Relaxed structures: Rb2AuCuSe2

A uniaxial stress strained Rb2AuCuSe2 along [100]. Positive strain is tensile. Indices refer to the conventional cell of the ordered crystal (C2/m). The atoms and the rest of the lattice relaxed, so that the only stress is the imposed one.

Rb2AuCuSe2 (C2/m), -1% uniaxial strain along [100], relaxed in r2SCAN:
{"group": "C2/m", "cell": {"a": 15.13, "b": 5.146, "c": 5.274, "beta": 90.92}, "sites": [["Au", "2c", 0, 0, 0.5], ["Cu", "2a", 0, 0, 0], ["Rb", "4i", 0.1436, 0.5, 0.7336], ["Se", "4i", 0.1298, 0, 0.2241]]}

Rb2AuCuSe2 (C2/m), -1% uniaxial strain along [100], relaxed in PBEsol:
{"group": "C2/m", "cell": {"a": 14.938, "b": 5.116, "c": 5.24, "beta": 90.55}, "sites": [["Au", "2c", 0, 0, 0.5], ["Cu", "2a", 0, 0, 0], ["Rb", "4i", 0.1427, 0.5, 0.7345], ["Se", "4i", 0.1308, 0, 0.2224]]}

Rb2AuCuSe2 (C2/m), +1% uniaxial strain along [100], relaxed in r2SCAN:
{"group": "C2/m", "cell": {"a": 15.436, "b": 5.107, "c": 5.25, "beta": 91.28}, "sites": [["Au", "2c", 0, 0, 0.5], ["Cu", "2a", 0, 0, 0], ["Rb", "4i", 0.1451, 0.5, 0.734], ["Se", "4i", 0.1279, 0, 0.2264]]}

Rb2AuCuSe2 (C2/m), +1% uniaxial strain along [100], relaxed in PBEsol:
{"group": "C2/m", "cell": {"a": 15.24, "b": 5.076, "c": 5.217, "beta": 90.95}, "sites": [["Au", "2c", 0, 0, 0.5], ["Cu", "2a", 0, 0, 0], ["Rb", "4i", 0.1441, 0.5, 0.735], ["Se", "4i", 0.1288, 0, 0.2249]]}

Rb2AuCuSe2 (C2/m), +2% uniaxial strain along [100], relaxed in r2SCAN:
{"group": "C2/m", "cell": {"a": 15.589, "b": 5.09, "c": 5.24, "beta": 91.41}, "sites": [["Au", "2c", 0, 0, 0.5], ["Cu", "2a", 0, 0, 0], ["Rb", "4i", 0.1455, 0.5, 0.7342], ["Se", "4i", 0.127, 0, 0.2272]]}

Rb2AuCuSe2 (C2/m), +2% uniaxial strain along [100], relaxed in PBEsol:
{"group": "C2/m", "cell": {"a": 15.391, "b": 5.059, "c": 5.207, "beta": 91.09}, "sites": [["Au", "2c", 0, 0, 0.5], ["Cu", "2a", 0, 0, 0], ["Rb", "4i", 0.1446, 0.5, 0.7351], ["Se", "4i", 0.1279, 0, 0.2258]]}

Rb2AuCuSe2 (C2/m), +2% uniaxial strain along [100], other dimensions held, relaxed in r2SCAN:
{"group": "C2/m", "cell": {"a": 15.588, "b": 5.126, "c": 5.261, "beta": 91.14}, "sites": [["Au", "2c", 0, 0, 0.5], ["Cu", "2a", 0, 0, 0], ["Rb", "4i", 0.145, 0.5, 0.7335], ["Se", "4i", 0.1267, 0, 0.2257]]}

Rb2AuCuSe2 (C2/m), +2% uniaxial strain along [100], other dimensions held, relaxed in PBEsol:
{"group": "C2/m", "cell": {"a": 15.391, "b": 5.095, "c": 5.228, "beta": 90.8}, "sites": [["Au", "2c", 0, 0, 0.5], ["Cu", "2a", 0, 0, 0], ["Rb", "4i", 0.144, 0.5, 0.7346], ["Se", "4i", 0.1276, 0, 0.2242]]}
